Relaxed point defects in Ca2Sc2O5 (Pnma)

Each is one defect in a periodic cell, named by the atoms that it adds and removes. Nearby atoms may have rearranged, and its site needn't be the most stable one. Unless it was free, the lattice is the bulk crystal's, which may come from another functional.

One interstitial H atom (Ca32HO80Sc32, charge +1), relaxed in r2SCAN:
145
Lattice="0 0 -11.4594 11.4573 0 -5.7297 0 -14.8913 0" pbc="T T T"
O 10.283 -7.077 -15.501
O 10.273 -0.384 -15.507
O 10.977 -3.738 -15.054
O 8.848 -12.808 -14.889
O 8.828 -9.527 -14.872
Sc 8.968 -3.722 -14.631
Ca 11.166 -13.273 -14.418
Ca 11.141 -9.089 -14.409
Sc 8.595 -7.44 -14.319
Sc 8.597 -0.002 -14.323
Ca 6.025 -5.803 -14.219
Ca 6.035 -1.639 -14.239
Sc 8.194 -11.183 -14.03
O 8.347 -5.362 -13.76
O 8.346 -2.088 -13.765
O 6.183 -11.197 -13.626
O 6.896 -7.798 -13.169
O 6.916 -14.52 -13.14
O 4.049 -14.517 -12.65
O 9.782 -14.512 -12.645
O 4.035 -7.816 -12.635
O 9.766 -7.813 -12.646
O 3.331 -11.198 -12.173
O 9.044 -11.185 -12.196
O 5.48 -5.359 -12.017
O 11.214 -5.368 -12.005
O 5.471 -2.088 -12.034
O 11.203 -2.09 -12.02
Sc 5.344 -11.209 -11.792
Sc 11.039 -11.206 -11.768
Ca 3.162 -5.803 -11.576
Ca 8.872 -5.809 -11.554
Ca 3.162 -1.636 -11.559
Ca 8.891 -1.63 -11.563
Sc 5.73 -7.432 -11.493
Sc 11.423 -7.434 -11.461
Sc 0 -0.007 -11.453
Sc 5.725 -0.007 -11.466
Ca 8.285 -13.281 -11.359
Ca 2.568 -9.103 -11.382
Ca 8.309 -9.087 -11.358
Ca 2.579 -13.292 -11.328
Sc 6.107 -3.709 -11.159
Sc 0.39 -3.723 -11.149
O 5.995 -9.54 -11.003
O 0.264 -12.821 -10.886
O 5.979 -12.818 -10.894
O 0.249 -9.541 -10.886
O 2.393 -3.738 -10.713
O 8.11 -3.727 -10.722
O 1.695 -7.085 -10.292
O 7.391 -7.094 -10.269
O 1.679 -0.397 -10.267
O 7.402 -0.395 -10.273
O 4.563 -7.078 -9.755
O 10.254 -7.069 -9.776
O 4.539 -0.375 -9.783
O 10.273 -0.389 -9.779
O 5.252 -3.72 -9.327
O 10.984 -3.728 -9.316
O 8.853 -12.818 -9.165
O 3.187 -9.519 -9.152
O 3.109 -12.803 -9.121
O 8.772 -9.529 -9.13
Ca 5.596 -9.081 -8.851
Sc 3.254 -3.744 -8.883
Sc 8.979 -3.717 -8.896
Ca 5.427 -13.269 -8.695
Ca 11.16 -13.28 -8.694
Ca 11.12 -9.086 -8.667
Sc 2.83 -7.45 -8.681
Sc 8.585 -7.436 -8.584
Sc 2.862 -0.017 -8.588
Sc 8.594 -0.008 -8.597
Ca 0.285 -5.815 -8.476
Ca 6.048 -5.795 -8.515
Ca 0.294 -1.636 -8.492
Ca 6.027 -1.625 -8.498
Sc 8.216 -11.202 -8.278
Sc 2.495 -11.148 -8.296
O 2.65 -5.416 -8.024
O 8.351 -5.359 -8.023
O 2.619 -2.106 -8.029
O 8.345 -2.088 -8.032
O 6.208 -11.158 -7.872
O 0.493 -11.165 -7.844
O 1.186 -14.529 -7.408
O 6.914 -14.518 -7.413
O 1.194 -7.836 -7.402
O 6.882 -7.796 -7.414
H 4.003 -8.99 -7.031
O 4.05 -14.528 -6.913
O 9.782 -14.524 -6.916
O 4.03 -8.029 -6.881
O 9.776 -7.828 -6.912
O 3.369 -11.08 -6.463
O 9.074 -11.18 -6.448
O 5.406 -5.421 -6.313
O 11.233 -5.374 -6.279
O 5.487 -2.11 -6.292
O 11.204 -2.095 -6.282
Sc 5.38 -11.162 -6.026
Sc 11.08 -11.193 -6.016
Ca 3.112 -5.834 -5.797
Ca 8.936 -5.798 -5.826
Ca 3.166 -1.636 -5.826
Ca 8.882 -1.636 -5.83
Sc 11.455 -7.465 -5.73
Sc 5.802 -7.425 -5.677
Sc 0.002 -0.008 -5.726
Sc 5.732 -0.014 -5.735
Ca 2.57 -13.267 -5.642
Ca 8.302 -13.283 -5.623
Ca 8.326 -9.095 -5.62
Ca 2.38 -9.16 -5.482
Sc 6.09 -3.762 -5.452
Sc 0.375 -3.715 -5.417
O 0.261 -12.812 -5.167
O 5.977 -12.814 -5.182
O 0.151 -9.549 -5.15
O 6.008 -9.518 -5.162
O 2.385 -3.75 -5
O 8.093 -3.739 -5.001
O 7.427 -7.036 -4.56
O 1.684 -0.384 -4.551
O 1.658 -7.114 -4.531
O 7.407 -0.377 -4.544
O 4.539 -7.084 -4.057
O 4.543 -0.398 -4.057
O 5.246 -3.737 -3.618
O 3.113 -12.817 -3.444
O 3.083 -9.552 -3.374
Sc 3.245 -3.721 -3.167
Ca 5.431 -13.291 -2.983
Ca 5.413 -9.095 -2.955
Sc 2.861 -0.006 -2.868
Sc 2.859 -7.447 -2.844
Ca 0.291 -5.823 -2.758
Ca 0.292 -1.629 -2.75
Sc 2.468 -11.214 -2.535
O 2.618 -5.373 -2.317
O 2.608 -2.094 -2.302
O 0.463 -11.18 -2.124
O 1.191 -14.519 -1.675
O 1.176 -7.836 -1.676

One interstitial H atom (Ca32HO80Sc32, charge -1), loosely relaxed in r2SCAN:
145
Lattice="0 0 -11.4594 11.4573 0 -5.7297 0 -14.8913 0" pbc="T T T"
O 10.297 -7.067 -15.494
O 10.296 -0.376 -15.493
O 10.986 -3.722 -15.045
O 8.863 -12.814 -14.947
O 8.863 -9.521 -14.948
Sc 8.983 -3.721 -14.618
Ca 11.177 -13.251 -14.431
Ca 11.177 -9.084 -14.432
Sc 8.604 -14.866 -14.327
Sc 8.604 -7.469 -14.327
Ca 6.044 -5.82 -14.228
Ca 6.044 -1.625 -14.229
Sc 8.262 -11.167 -14.079
O 8.361 -5.367 -13.767
O 8.36 -2.076 -13.767
O 6.291 -11.167 -13.516
O 6.91 -14.525 -13.141
O 6.91 -7.809 -13.142
O 4.034 -14.596 -12.66
O 4.034 -7.737 -12.66
O 9.759 -14.473 -12.621
O 9.759 -7.861 -12.622
O 9.22 -11.168 -12.331
O 3.435 -11.169 -12.195
O 11.197 -5.358 -12.023
O 5.478 -5.318 -12.041
O 5.477 -2.124 -12.042
O 11.197 -2.085 -12.023
Sc 11.149 -11.167 -11.775
Sc 5.469 -11.167 -11.655
Ca 3.154 -5.796 -11.57
Ca 8.888 -5.847 -11.566
Ca 3.153 -1.647 -11.57
Ca 8.889 -1.596 -11.567
Sc 0.025 -14.872 -11.452
Sc 11.452 -14.881 -11.458
Sc 0.026 -7.463 -11.453
Sc 11.452 -7.453 -11.459
Sc 5.714 -7.384 -11.457
Sc 5.714 -0.059 -11.456
Ca 2.662 -13.259 -11.347
Ca 8.215 -13.149 -11.332
Ca 8.216 -9.186 -11.331
Ca 2.665 -9.077 -11.346
Sc 0.391 -3.721 -11.142
Sc 6.127 -3.721 -11.141
O 5.721 -12.966 -10.922
O 0.275 -12.798 -10.912
O 0.276 -9.537 -10.912
O 5.719 -9.368 -10.923
O 2.394 -3.721 -10.714
O 8.137 -3.721 -10.734
H 7.359 -11.167 -10.461
O 1.7 -7.065 -10.277
O 7.407 -7.072 -10.265
O 1.699 -0.378 -10.277
O 7.407 -0.374 -10.264
O 4.53 -6.98 -9.762
O 10.291 -7.031 -9.772
O 4.53 -0.463 -9.762
O 10.291 -0.412 -9.772
O 5.273 -3.721 -9.304
O 10.998 -3.722 -9.323
O 8.91 -12.867 -9.141
O 3.115 -12.827 -9.126
O 3.115 -9.508 -9.125
O 8.91 -9.468 -9.141
Sc 3.26 -3.721 -8.888
Sc 8.991 -3.722 -8.905
Ca 5.416 -13.292 -8.684
Ca 11.183 -13.26 -8.692
Ca 11.182 -9.074 -8.692
Ca 5.416 -9.042 -8.685
Sc 2.865 -7.42 -8.589
Sc 8.618 -7.437 -8.599
Sc 2.865 -0.023 -8.59
Sc 8.618 -0.007 -8.599
Sc 8.163 -11.168 -8.486
Ca 0.298 -5.811 -8.486
Ca 6.05 -5.807 -8.473
Ca 0.298 -1.632 -8.487
Ca 6.05 -1.635 -8.474
Sc 2.521 -11.168 -8.279
O 2.603 -5.343 -8.014
O 8.36 -5.349 -8.023
O 2.603 -2.1 -8.014
O 8.361 -2.096 -8.023
O 0.535 -11.168 -7.88
O 6.181 -11.168 -7.858
O 1.178 -14.528 -7.414
O 6.927 -14.513 -7.402
O 1.178 -7.807 -7.414
O 6.926 -7.822 -7.403
O 4.06 -14.525 -6.911
O 9.792 -14.537 -6.902
O 4.061 -7.809 -6.911
O 9.792 -7.798 -6.902
O 9.075 -11.168 -6.558
O 3.347 -11.168 -6.433
O 5.492 -5.357 -6.28
O 11.233 -5.358 -6.277
O 5.492 -2.086 -6.28
O 11.232 -2.085 -6.277
Sc 11.068 -11.167 -6.054
Sc 5.357 -11.167 -6.024
Ca 3.176 -5.81 -5.826
Ca 8.92 -5.823 -5.82
Ca 3.176 -1.634 -5.826
Ca 8.918 -1.62 -5.82
Sc 5.745 -14.886 -5.713
Ca 8.295 -13.236 -5.695
Ca 8.293 -9.1 -5.696
Sc 5.745 -7.449 -5.713
Ca 2.588 -13.273 -5.614
Ca 2.589 -9.062 -5.614
Sc 0.381 -3.721 -5.433
Sc 6.134 -3.722 -5.424
O 0.292 -12.812 -5.162
O 0.292 -9.522 -5.162
O 5.975 -12.804 -5.142
O 5.975 -9.531 -5.142
O 2.392 -3.721 -5.003
O 8.137 -3.721 -4.994
O 1.69 -7.059 -4.559
O 1.69 -0.385 -4.559
O 7.425 -7.06 -4.548
O 7.424 -0.384 -4.547
O 4.553 -7.064 -4.049
O 4.553 -0.379 -4.049
O 5.268 -3.722 -3.603
O 3.129 -12.81 -3.408
O 3.129 -9.525 -3.408
Sc 3.26 -3.721 -3.178
Ca 5.427 -13.249 -2.918
Ca 5.427 -9.085 -2.918
Sc 2.865 -7.43 -2.868
Sc 2.865 -0.013 -2.868
Ca 0.304 -5.809 -2.753
Ca 0.305 -1.635 -2.754
Sc 2.516 -11.167 -2.532
O 2.607 -5.344 -2.316
O 2.607 -2.099 -2.316
O 0.512 -11.167 -2.134
O 1.19 -14.524 -1.687
O 1.19 -7.81 -1.688

One interstitial H atom (Ca64HO160Sc64, atomic moments summing to 0.7 μB), relaxed in r2SCAN:
289
Lattice="-11.4573 0 -11.4594 -11.4573 0 11.4594 -11.4573 14.8913 0" pbc="T T T"
O -20.521 11.17 -10.728
O -18.37 7.827 -9.778
O -24.096 14.51 -9.775
O -14.076 2.081 -9.162
O -14.074 5.364 -9.161
Sc -19.663 11.171 -8.897
Ca -11.758 1.631 -8.695
Ca -17.489 5.823 -8.692
Sc -14.321 0.001 -8.592
Sc -8.592 -0.001 -8.595
Sc -14.321 7.446 -8.592
Ca -16.883 9.079 -8.498
Ca -22.61 13.261 -8.492
Sc -14.704 3.723 -8.304
O -20.302 9.535 -8.037
O -20.295 12.807 -8.033
O -16.711 3.722 -7.85
O -10.967 3.722 -7.864
O -10.274 0.377 -7.411
O -16.004 7.07 -7.407
O -13.143 0.386 -6.906
O -7.409 0.379 -6.913
O -18.87 7.083 -6.915
O -13.142 7.061 -6.907
O -13.816 3.723 -6.494
O -23.159 9.531 -6.29
O -17.437 9.541 -6.296
O -23.162 12.809 -6.293
O -17.432 12.809 -6.291
Sc -17.589 3.723 -6.037
Sc -11.824 3.721 -6.033
Ca -19.759 9.083 -5.836
Ca -14.018 9.073 -5.83
Ca -25.475 13.265 -5.83
Ca -19.749 13.263 -5.832
Sc -11.457 0.001 -5.727
Sc -5.727 0 -5.729
Sc -11.457 7.445 -5.728
Sc -17.189 7.475 -5.732
Ca -14.631 1.643 -5.623
Ca -8.892 1.628 -5.625
Ca -20.343 5.823 -5.625
Ca -14.63 5.804 -5.624
Sc -22.53 11.172 -5.429
Sc -16.798 11.174 -5.428
O -17.01 2.05 -5.183
O -11.204 2.081 -5.165
O -17.009 5.395 -5.184
O -11.204 5.362 -5.166
O -26.249 11.17 -4.999
O -20.524 11.172 -4.996
O -14.793 11.169 -4.999
H -15.739 3.722 -4.629
O -21.234 7.828 -4.546
O -15.506 7.821 -4.546
O -26.962 14.516 -4.547
O -21.232 14.51 -4.544
O -24.097 7.825 -4.05
O -18.372 7.841 -4.046
O -12.638 7.835 -4.046
O -29.827 14.496 -4.045
O -24.094 14.502 -4.045
O -18.368 14.512 -4.048
O -23.386 11.17 -3.598
O -17.657 11.171 -3.597
O -19.807 2.08 -3.42
O -14.056 2.068 -3.415
O -8.345 2.083 -3.423
O -19.808 5.364 -3.419
O -14.057 5.377 -3.415
O -8.345 5.361 -3.422
Sc -25.392 11.169 -3.167
Sc -19.664 11.17 -3.166
Sc -13.936 11.17 -3.167
Ca -17.494 1.624 -2.955
Ca -11.753 1.626 -2.964
Ca -6.03 1.629 -2.966
Ca -23.212 5.817 -2.967
Ca -17.495 5.821 -2.955
Ca -11.753 5.818 -2.964
Sc -8.592 -0.001 -2.864
Sc -2.863 -0.001 -2.866
Sc -8.592 7.446 -2.864
Sc -20.053 7.453 -2.865
Sc -14.318 7.451 -2.863
Sc -25.775 14.887 -2.863
Ca -22.616 9.077 -2.762
Ca -16.883 9.079 -2.758
Ca -11.153 9.078 -2.761
Ca -28.338 13.258 -2.757
Ca -22.61 13.259 -2.76
Ca -16.885 13.263 -2.76
Sc -20.438 3.722 -2.561
Sc -14.711 3.723 -2.587
Sc -8.977 3.721 -2.561
O -26.026 9.532 -2.304
O -20.301 9.535 -2.301
O -14.57 9.535 -2.302
O -26.025 12.804 -2.302
O -20.294 12.807 -2.303
O -14.568 12.807 -2.303
O -22.443 3.721 -2.13
O -16.717 3.722 -2.117
O -10.981 3.722 -2.13
O -5.255 3.721 -2.128
O -16.003 0.376 -1.681
O -10.272 0.376 -1.678
O -4.545 0.379 -1.68
O -21.731 7.072 -1.68
O -16.003 7.07 -1.682
O -10.272 7.07 -1.678
O -18.864 0.378 -1.186
O -13.138 0.373 -1.18
O -7.41 0.38 -1.182
O -1.681 0.376 -1.184
O -24.595 7.07 -1.184
O -18.864 7.069 -1.186
O -13.139 7.073 -1.18
O -7.409 7.066 -1.182
O -19.581 3.722 -0.73
O -13.85 3.722 -0.74
O -8.119 3.722 -0.729
O -28.889 9.531 -0.559
O -23.163 9.533 -0.56
O -17.432 9.533 -0.56
O -11.703 9.533 -0.56
O -28.889 12.806 -0.56
O -23.16 12.806 -0.56
O -17.432 12.808 -0.559
O -11.705 12.806 -0.56
Sc -23.3 3.722 -0.299
Sc -17.575 3.722 -0.292
Sc -11.848 3.722 -0.303
Sc -6.114 3.721 -0.296
Ca -25.478 9.077 -0.101
Ca -19.748 9.076 -0.102
Ca -14.019 9.076 -0.1
Ca -8.292 9.076 -0.101
Ca -31.204 13.261 -0.102
Ca -25.475 13.261 -0.1
Ca -19.749 13.262 -0.102
Ca -14.02 13.26 -0.101
Sc -11.458 -0.001 0.001
Sc -5.729 0 0.002
Sc -22.915 7.448 0.002
Sc -17.184 7.448 0.002
Sc -11.458 7.447 0.001
Sc -5.729 7.445 0.002
Sc -28.641 14.889 0.002
Sc -11.457 14.889 0.002
Ca -20.351 1.627 0.101
Ca -14.624 1.634 0.093
Ca -8.896 1.629 0.103
Ca -3.166 1.626 0.099
Ca -26.08 5.819 0.099
Ca -20.351 5.818 0.1
Ca -14.624 5.811 0.094
Ca -8.896 5.816 0.103
Sc -28.256 11.169 0.301
Sc -22.527 11.169 0.302
Sc -16.799 11.17 0.301
Sc -11.07 11.17 0.302
O -22.667 2.082 0.561
O -16.94 2.08 0.562
O -11.213 2.084 0.559
O -5.482 2.083 0.567
O -22.667 5.362 0.561
O -16.94 5.364 0.561
O -11.213 5.361 0.559
O -5.482 5.36 0.567
O -26.25 11.17 0.735
O -20.521 11.169 0.732
O -14.793 11.17 0.735
O -26.963 7.827 1.185
O -21.232 7.826 1.183
O -15.504 7.827 1.183
O -9.777 7.826 1.184
O -32.689 14.51 1.183
O -26.96 14.51 1.183
O -21.234 14.511 1.184
O -15.505 14.509 1.185
O -24.097 7.827 1.684
O -18.368 7.829 1.681
O -12.64 7.826 1.682
O -29.824 14.508 1.682
O -24.096 14.51 1.682
O -18.369 14.509 1.682
O -29.114 11.17 2.131
O -23.385 11.17 2.133
O -17.657 11.169 2.131
O -11.928 11.169 2.133
O -19.797 2.081 2.3
O -14.075 2.084 2.299
O -8.347 2.083 2.306
O -19.797 5.363 2.3
O -14.075 5.36 2.299
O -8.347 5.362 2.306
Sc -25.391 11.169 2.565
Sc -19.663 11.168 2.562
Sc -13.934 11.17 2.565
Ca -17.484 1.626 2.762
Ca -11.759 1.629 2.76
Ca -6.031 1.623 2.767
Ca -23.214 5.814 2.765
Ca -17.484 5.819 2.762
Ca -11.759 5.816 2.76
Sc -14.321 0.001 2.862
Sc -20.049 7.446 2.865
Sc -14.321 7.444 2.862
Sc -8.594 7.45 2.865
Sc -20.051 14.887 2.864
Ca -22.611 9.076 2.967
Ca -16.883 9.077 2.967
Ca -11.158 9.076 2.967
Ca -28.339 13.261 2.967
Ca -22.615 13.262 2.967
Ca -16.882 13.259 2.961
Sc -20.423 3.721 3.163
Sc -14.705 3.722 3.164
Sc -8.987 3.722 3.161
O -26.025 9.531 3.428
O -20.296 9.531 3.426
O -14.567 9.531 3.425
O -26.024 12.807 3.425
O -20.301 12.804 3.424
O -14.567 12.807 3.428
O -16.712 3.721 3.595
O -10.99 3.721 3.593
O -16.001 0.378 4.048
O -10.274 0.379 4.047
O -21.731 7.069 4.049
O -16 7.067 4.049
O -10.274 7.067 4.048
O -4.547 0.375 4.052
O -13.137 0.38 4.545
O -7.412 0.363 4.545
O -18.865 7.067 4.546
O -13.137 7.066 4.545
O -19.574 3.721 4.999
O -13.845 3.721 4.995
O -8.128 3.722 4.992
O -23.162 9.53 5.167
O -17.432 9.529 5.169
O -23.159 12.807 5.169
O -17.436 12.798 5.163
Sc -17.568 3.721 5.428
Sc -11.838 3.722 5.429
Ca -19.749 9.075 5.628
Ca -14.019 9.075 5.626
Ca -25.475 13.263 5.626
Ca -19.758 13.254 5.624
Sc -11.456 0.002 5.729
Sc -17.185 7.445 5.73
Sc -11.456 7.444 5.729
Sc -17.189 14.863 5.728
Ca -14.621 1.629 5.831
Ca -8.886 1.622 5.834
Ca -20.348 5.817 5.834
Ca -14.62 5.816 5.831
Sc -22.53 11.167 6.03
Sc -16.797 11.165 6.031
O -16.938 2.083 6.291
O -11.205 2.084 6.291
O -16.937 5.36 6.291
O -11.204 5.36 6.29
O -20.525 11.167 6.463
O -21.233 7.826 6.915
O -15.504 7.827 6.913
O -26.961 14.509 6.913
O -21.233 14.509 6.913
O -18.368 7.825 7.411
O -24.097 14.512 7.41
O -23.387 11.17 7.861
O -17.656 11.168 7.862
O -14.073 2.083 8.034
O -14.073 5.361 8.034
Sc -19.663 11.169 8.293
Ca -11.755 1.627 8.492
Ca -17.486 5.815 8.493
Sc -14.321 7.446 8.594
Sc -20.052 14.884 8.595
Ca -16.886 9.074 8.699
Ca -22.615 13.26 8.698
Sc -14.705 3.721 8.897
O -20.294 9.532 9.156
O -20.3 12.804 9.159
O -10.274 0.374 9.779
O -16.002 7.067 9.78
O -13.849 3.722 10.728
